Relaxed surfaces of PdSn3Ca24O32 (P4mm)

Miller indices refer to the conventional cell with roughly a = 9.5 Å, c = 9.5 Å. A slab's termination, or an adsorbate's site, needn't be the most stable one. Unless it was free, the lattice is the bulk crystal's, which may come from another functional.

A (001) slab (48 Ca, 64 O, 2 Pd and 6 Sn atoms), relaxed in r2SCAN with the first 60 atoms held:
120
Lattice="9.5118 0 0 0 9.5118 0 0 0 32.1397" pbc="T T F"
O 4.756 0 12.447
O 0 4.756 12.447
Ca 2.51 0 12.721
Ca 7.002 0 12.721
O 2.363 2.363 12.678
Ca 4.756 2.407 12.69
O 7.149 2.363 12.678
Ca 0 2.51 12.721
Ca 2.407 4.756 12.69
Ca 7.105 4.756 12.69
Ca 0 7.002 12.721
O 2.363 7.149 12.678
Ca 4.756 7.105 12.69
O 7.149 7.149 12.678
O 4.756 4.756 12.962
Pd 0 0 14.764
O 2.077 0 14.968
O 7.434 0 14.968
O 0 2.077 14.968
O 0 7.434 14.968
Ca 2.333 2.333 15.078
Ca 7.179 2.333 15.078
O 4.756 2.653 15.064
O 2.653 4.756 15.064
Sn 4.756 4.756 15.086
O 6.859 4.756 15.064
O 4.756 6.859 15.064
Ca 2.333 7.179 15.078
Ca 7.179 7.179 15.078
O 0 0 17.054
O 4.756 4.756 17.181
Ca 4.756 2.362 17.447
Ca 2.362 4.756 17.447
Ca 7.15 4.756 17.447
Ca 4.756 7.15 17.447
Ca 2.294 0 17.512
Ca 7.217 0 17.512
Ca 0 2.294 17.512
O 2.362 2.362 17.461
O 7.149 2.362 17.461
O 2.362 7.149 17.461
O 7.149 7.149 17.461
Ca 0 7.217 17.512
O 4.756 0 17.743
O 0 4.756 17.743
O 0 0 18.561
Sn 4.756 0 19.84
Ca 2.367 2.367 19.846
Ca 7.144 2.367 19.846
Sn 0 4.756 19.84
Ca 2.367 7.144 19.846
Ca 7.144 7.144 19.846
O 2.69 0 19.903
O 6.822 0 19.903
O 4.756 2.104 19.856
O 0 2.69 19.903
O 2.104 4.756 19.856
O 7.408 4.756 19.856
O 0 6.822 19.903
O 4.756 7.408 19.856
O 0 0 7.019
O 4.756 4.756 7.732
Ca 2.326 0 7.979
Ca 7.186 0 7.979
Ca 0 2.326 7.979
O 2.37 2.37 8.003
O 7.142 2.37 8.003
Ca 4.756 2.454 7.993
Ca 2.454 4.756 7.993
Ca 7.058 4.756 7.993
O 2.37 7.142 8.003
Ca 4.756 7.058 7.993
O 7.142 7.142 8.003
Ca 0 7.186 7.979
O 4.756 0 8.142
O 0 4.756 8.142
O 0 0 8.525
O 2.67 0 10.313
Sn 4.756 0 10.287
O 6.841 0 10.313
O 4.756 2.088 10.298
Ca 2.366 2.366 10.325
Ca 7.146 2.366 10.325
O 0 2.67 10.313
Sn 0 4.756 10.287
O 2.088 4.756 10.298
O 7.423 4.756 10.298
O 0 6.841 10.313
Ca 2.366 7.146 10.325
Ca 7.146 7.146 10.325
O 4.756 7.423 10.298
O 4.756 0 21.965
O 0 4.756 21.965
O 2.36 2.36 22.23
Ca 4.756 2.394 22.248
O 7.152 2.36 22.23
Ca 2.394 4.756 22.248
Ca 7.118 4.756 22.248
Ca 4.756 7.118 22.248
O 2.36 7.152 22.23
O 7.152 7.152 22.23
Ca 2.505 0 22.294
Ca 7.007 0 22.294
Ca 0 2.505 22.294
Ca 0 7.007 22.294
O 4.756 4.756 22.354
Pd 0 0 24.374
Sn 4.756 4.756 24.438
O 2.062 0 24.472
O 7.45 0 24.472
O 0 2.062 24.472
O 0 7.45 24.472
O 4.756 2.712 24.559
O 2.712 4.756 24.559
O 6.8 4.756 24.559
O 4.756 6.8 24.559
Ca 2.309 2.309 24.703
Ca 7.203 2.309 24.703
Ca 2.309 7.203 24.703
Ca 7.203 7.203 24.703

A (110) slab (48 Ca, 64 O, 2 Pd and 6 Sn atoms), relaxed in r2SCAN:
120
Lattice="9.544 0 0 0 13.4517 0 0 0 28.4717" pbc="T T F"
O 2.872 10.378 7.406
O 6.688 10.407 7.37
O 2.394 6.638 7.649
Ca 4.799 6.619 7.585
Ca 0.06 6.578 7.675
O 7.222 6.667 7.666
Sn 4.779 10.351 7.749
Ca 7.273 8.593 8.733
O 4.819 8.608 8.784
Ca 2.331 8.518 8.858
O 4.897 5.06 9.065
Ca 7.116 5.107 9.21
O 4.795 11.657 9.236
Ca 2.316 11.766 9.205
Ca 7.239 11.759 9.207
Ca 2.613 1.652 9.35
O 4.761 1.873 9.274
O 9.49 8.184 9.291
O 9.501 1.517 9.409
Ca 6.902 1.614 9.368
O 9.486 5.188 9.379
Ca 2.608 5.268 9.406
O 9.538 11.862 9.464
O 2.239 7.067 10.636
Sn 9.542 0.006 10.809
Ca 0.004 3.352 10.803
Ca 4.772 3.507 10.818
Pd 9.354 6.697 10.835
O 7.164 10.032 10.764
O 2.395 10.114 10.776
O 2.12 13.449 10.814
O 7.402 13.424 10.834
O 2.377 3.342 10.854
O 7.154 3.36 10.853
Ca 0.018 9.986 10.874
Ca 4.775 10.017 10.888
O 3.388 6.416 11.333
O 9.494 5.254 12.317
O 9.478 8.147 12.313
O 9.531 11.971 12.344
O 9.529 1.459 12.355
Ca 2.433 8.313 12.475
Ca 2.391 11.749 12.507
Ca 7.152 11.764 12.501
Ca 7.129 1.626 12.571
Ca 2.408 1.65 12.581
Ca 2.306 4.952 12.649
Ca 7.203 8.433 12.562
Ca 7.245 4.879 12.696
O 4.847 8.594 12.727
O 4.791 11.53 12.734
O 4.786 1.837 12.812
O 4.878 4.77 12.825
Ca 4.751 6.676 14.142
Ca 0 0.007 14.25
Ca 0 6.733 14.222
O 7.157 6.686 14.2
O 2.671 10.04 14.181
Sn 4.789 10.042 14.206
O 6.96 10.028 14.175
O 2.356 13.41 14.2
O 2.671 3.314 14.291
Sn 4.789 3.316 14.266
O 6.96 3.302 14.297
O 2.356 6.685 14.271
Ca 4.751 13.402 14.33
O 7.157 13.412 14.272
O 4.878 11.495 15.647
O 4.847 1.868 15.744
O 4.791 4.804 15.738
O 4.786 8.562 15.66
Ca 7.245 11.605 15.776
Ca 2.306 11.678 15.823
Ca 7.203 1.707 15.91
Ca 2.408 8.376 15.891
Ca 7.129 8.352 15.901
Ca 2.433 1.587 15.997
Ca 2.391 5.023 15.965
Ca 7.152 5.038 15.97
O 9.531 5.246 16.128
O 9.529 8.185 16.117
O 9.478 1.421 16.159
O 9.494 11.98 16.155
O 3.388 13.142 17.138
Ca 0.018 3.26 17.597
Ca 4.775 3.291 17.584
O 7.402 6.698 17.638
O 2.377 10.068 17.618
O 7.154 10.086 17.619
Pd 9.354 13.423 17.636
O 7.164 3.306 17.708
O 2.395 3.388 17.696
O 2.12 6.723 17.658
Sn 9.542 6.732 17.663
Ca 0.004 10.078 17.669
Ca 4.772 10.233 17.654
O 2.239 0.341 17.836
O 9.538 5.136 19.007
O 9.501 8.243 19.063
Ca 6.902 8.34 19.104
Ca 2.613 8.377 19.122
O 9.486 11.914 19.093
Ca 2.608 11.993 19.065
O 9.49 1.458 19.181
O 4.795 4.932 19.236
O 4.761 8.599 19.198
Ca 2.316 5.04 19.266
Ca 7.239 5.033 19.265
Ca 7.116 11.833 19.262
O 4.897 11.786 19.407
Ca 2.331 1.792 19.614
O 4.819 1.882 19.688
Ca 7.273 1.867 19.739
Sn 4.779 3.625 20.722
Ca 0.06 13.304 20.796
O 2.394 13.364 20.823
O 7.222 13.393 20.805
Ca 4.799 13.344 20.887
O 2.872 3.652 21.066
O 6.688 3.681 21.102

A (100) slab (48 Ca, 64 O, 2 Pd and 6 Sn atoms), relaxed in r2SCAN with the first 60 atoms held:
120
Lattice="9.5118 0 0 0 9.544 0 0 0 31.9662" pbc="T T F"
O 4.756 0.001 12.291
O 0 4.84 12.254
Ca 0 7.203 12.434
Ca 4.756 7.171 12.537
Ca 2.333 0.015 12.611
Ca 7.179 0.015 12.611
Ca 0 2.449 12.65
O 2.362 2.399 12.582
Ca 4.756 2.384 12.583
O 7.149 2.399 12.582
Ca 2.367 4.783 12.577
Ca 7.144 4.783 12.577
O 2.363 7.159 12.581
O 7.149 7.159 12.581
O 4.756 4.793 12.841
O 0 9.449 12.867
O 0 1.991 14.944
Ca 2.294 2.449 14.944
Ca 7.217 2.449 14.944
O 4.756 2.68 14.944
O 0 3.498 14.944
O 2.69 4.84 14.944
Sn 4.756 4.777 14.944
O 6.822 4.84 14.944
O 4.756 6.928 14.944
Ca 2.51 7.203 14.944
Ca 7.002 7.203 14.944
Pd 0 9.245 14.944
O 2.077 9.449 14.944
O 7.434 9.449 14.944
O 4.756 4.793 17.048
O 0 9.449 17.022
Ca 0 2.449 17.239
Ca 2.333 0.015 17.278
Ca 7.179 0.015 17.278
O 2.362 2.399 17.307
Ca 4.756 2.384 17.306
O 7.149 2.399 17.307
Ca 2.367 4.783 17.312
Ca 7.144 4.783 17.312
O 2.363 7.159 17.308
O 7.149 7.159 17.308
Ca 4.756 7.171 17.352
Ca 0 7.203 17.454
O 4.756 0.001 17.598
O 0 4.84 17.635
O 2.653 0.001 19.7
Sn 4.756 0.023 19.7
O 6.859 0.001 19.7
O 4.756 2.119 19.7
Ca 2.362 2.384 19.7
Ca 7.15 2.384 19.7
O 0 2.68 19.7
Sn 0 4.777 19.7
O 2.104 4.793 19.7
O 7.408 4.793 19.7
O 0 6.928 19.7
Ca 2.407 7.171 19.7
Ca 7.105 7.171 19.7
O 4.756 7.443 19.7
O 0 0.014 7.609
O 4.756 4.784 7.608
Ca 2.306 0.016 7.882
Ca 7.205 0.016 7.882
Ca 0 2.32 7.885
O 2.377 2.396 7.906
O 7.135 2.396 7.906
Ca 4.756 2.472 7.89
Ca 2.454 4.778 7.873
Ca 7.058 4.778 7.873
Ca 4.756 7.098 7.858
Ca 0 7.248 7.851
O 2.381 7.17 7.886
O 7.131 7.17 7.886
O 4.756 0.014 8.04
O 0 4.78 8.025
O 2.658 0.006 10.195
Sn 4.756 0.015 10.179
O 6.854 0.006 10.195
O 4.756 2.112 10.2
Ca 2.369 2.392 10.217
Ca 7.143 2.392 10.217
O 0 2.687 10.209
Sn 0 4.785 10.154
O 2.098 4.789 10.181
O 7.414 4.789 10.181
O 0 6.902 10.154
Ca 2.393 7.169 10.184
Ca 7.119 7.169 10.184
O 4.756 7.452 10.18
O 0 4.798 21.799
O 4.756 9.539 21.789
Ca 0 7.186 21.954
Ca 4.756 7.169 22.017
Ca 2.342 0.03 22.073
Ca 7.17 0.03 22.073
Ca 0 2.376 22.084
O 2.357 2.409 22.126
Ca 4.756 2.364 22.124
O 7.154 2.409 22.126
Ca 2.355 4.769 22.125
Ca 7.157 4.769 22.125
O 0 9.412 22.128
O 4.756 4.789 22.231
O 2.363 7.163 22.154
O 7.149 7.163 22.154
Pd 0 0.175 24.174
O 2.066 0.044 24.316
O 7.446 0.044 24.316
Sn 4.756 4.801 24.283
O 0 2.759 24.444
O 4.756 6.924 24.374
O 4.756 2.769 24.463
O 2.743 4.901 24.476
O 6.768 4.901 24.476
Ca 2.592 7.343 24.501
Ca 6.919 7.343 24.501
Ca 2.317 2.358 24.632
Ca 7.195 2.358 24.632
O 0 1.76 25.55

A (102) slab (72 Ca, 96 O, 3 Pd and 9 Sn atoms), relaxed in r2SCAN with the first 109 atoms held:
180
Lattice="9.5118 0 0 0 21.2834 0 0 0 30.9244" pbc="T T F"
Ca 2.333 2.201 11.763
Ca 7.179 2.201 11.763
O 2.362 7.467 11.788
Ca 4.756 7.46 11.775
O 7.149 7.467 11.788
Ca 2.367 12.811 11.775
Ca 7.144 12.811 11.775
O 2.363 18.104 11.778
Ca 4.756 18.149 11.768
O 7.149 18.104 11.778
Ca 0 18.255 11.75
O 4.756 1.909 11.894
Ca 0 7.429 11.863
O 0 12.548 11.971
O 0 5.173 12.483
O 4.756 15.888 12.631
O 2.653 0.029 12.837
O 6.859 0.029 12.837
Sn 0 10.673 12.841
Sn 4.756 0.039 12.857
Ca 2.294 5.378 12.892
Ca 7.217 5.378 12.892
O 2.104 10.68 12.855
O 7.408 10.68 12.855
Ca 2.51 16.011 12.876
Ca 7.002 16.011 12.876
O 4.756 5.482 13.099
O 0 5.848 13.83
O 0 8.855 13.824
O 4.756 19.433 13.78
O 2.362 3.244 13.907
Ca 4.756 3.238 13.893
O 7.149 3.244 13.907
Ca 0 3.327 13.921
Ca 2.367 8.541 13.917
Ca 7.144 8.541 13.917
Ca 4.756 13.846 13.927
O 2.363 13.88 13.897
O 7.149 13.88 13.897
Ca 2.333 19.154 13.936
Ca 7.179 19.154 13.936
O 4.756 8.309 14.044
Ca 0 13.768 14.002
O 0 18.876 13.952
O 4.756 0.979 14.73
Pd 0 16.927 14.702
O 0 11.638 14.764
O 2.077 17.019 14.884
O 7.434 17.019 14.884
Ca 2.362 1.098 14.967
Ca 7.15 1.098 14.967
Sn 4.756 6.422 14.973
O 2.69 6.45 15.03
O 6.822 6.45 15.03
Ca 2.407 11.746 14.98
Ca 7.105 11.746 14.98
O 0 1.231 15.232
O 4.756 11.868 15.224
O 0 15.162 15.815
O 4.756 4.549 15.931
Ca 2.367 4.309 16.041
Ca 7.144 4.309 16.041
O 2.363 9.602 16.043
Ca 4.756 9.647 16.034
O 7.149 9.602 16.043
Ca 0 9.753 16.016
Ca 2.333 14.983 16.029
Ca 7.179 14.983 16.029
Ca 4.756 20.241 16.041
Ca 0 20.21 16.129
O 2.362 20.249 16.053
O 7.149 20.249 16.053
O 0 4.046 16.236
O 4.756 14.69 16.16
O 0 17.954 16.749
O 4.756 7.387 16.896
Sn 0 2.171 17.106
O 2.104 2.178 17.12
O 7.408 2.178 17.12
Ca 2.51 7.51 17.141
Ca 7.002 7.51 17.141
O 2.653 12.811 17.103
Sn 4.756 12.821 17.122
O 6.859 12.811 17.103
Ca 2.294 18.159 17.158
Ca 7.217 18.159 17.158
O 4.756 18.263 17.365
O 4.756 10.931 18.045
O 0 0.353 18.089
O 0 18.63 18.095
Ca 2.367 0.039 18.183
Ca 7.144 0.039 18.183
Ca 4.756 5.344 18.193
O 2.363 5.378 18.162
O 7.149 5.378 18.162
O 0 10.374 18.218
Ca 2.333 10.652 18.201
Ca 7.179 10.652 18.201
O 2.362 16.025 18.172
Ca 4.756 16.019 18.159
O 7.149 16.025 18.172
Ca 0 16.109 18.186
Ca 0 5.266 18.267
O 4.756 21.091 18.31
O 0 3.136 19.029
Pd 0 8.425 18.967
O 4.756 13.76 18.995
O 2.077 8.517 19.149
O 7.434 8.517 19.149
Ca 4.756 15.792 7.608
Ca 0 15.671 7.655
O 2.38 15.717 7.674
O 7.132 15.717 7.674
O 0 13.288 7.839
O 1.917 19.166 8.55
O 7.594 19.166 8.55
Ca 2.335 13.739 8.678
Ca 7.176 13.739 8.678
O 4.756 13.859 8.814
Sn 0 19.089 8.778
O 0 13.973 9.182
Ca 2.398 17.018 9.534
Ca 7.114 17.018 9.534
O 0 17.187 9.512
Ca 4.756 1.091 9.744
Ca 0 11.689 9.717
O 4.756 16.752 9.705
Ca 0 1.22 9.84
O 2.417 1.17 9.823
O 7.095 1.17 9.823
Ca 4.756 11.611 9.799
O 2.378 11.681 9.76
O 7.133 11.681 9.76
O 0 20.216 10.477
O 4.756 9.442 10.553
Ca 2.408 20.334 10.639
Ca 7.104 20.334 10.639
O 2.687 14.914 10.735
Sn 4.756 14.892 10.72
O 6.825 14.914 10.735
Ca 2.467 9.593 10.808
Ca 7.045 9.593 10.808
O 0 9.672 10.938
O 4.756 20.396 10.899
O 0 2.364 11.662
O 4.756 13.033 11.66
Ca 2.169 13.885 19.046
Ca 7.343 13.885 19.046
O 0 14.012 19.008
Ca 2.376 3.271 19.247
Ca 7.136 3.271 19.247
O 4.756 3.357 19.331
Sn 4.756 19.195 19.328
O 2.658 19.259 19.375
O 6.854 19.259 19.375
O 0 6.653 19.996
O 4.756 17.305 20.131
Ca 4.756 1.215 20.239
Ca 2.146 17.236 20.219
Ca 7.366 17.236 20.219
O 2.374 1.161 20.298
O 7.138 1.161 20.298
Ca 0 1.262 20.289
Ca 2.305 6.575 20.344
Ca 7.206 6.575 20.344
O 4.756 6.194 20.361
O 0 16.889 20.427
O 4.756 20.326 21.104
Sn 4.756 4.332 21.169
O 2.713 4.397 21.279
O 6.799 4.397 21.279
Ca 2.605 20.505 21.529
Ca 6.907 20.505 21.529
O 4.756 2.588 22.21
O 0 2.213 22.349
Ca 2.361 2.409 22.53
Ca 7.151 2.409 22.53
Pd 0 0.432 23.166
O 1.979 0.342 23.256
O 7.532 0.342 23.256
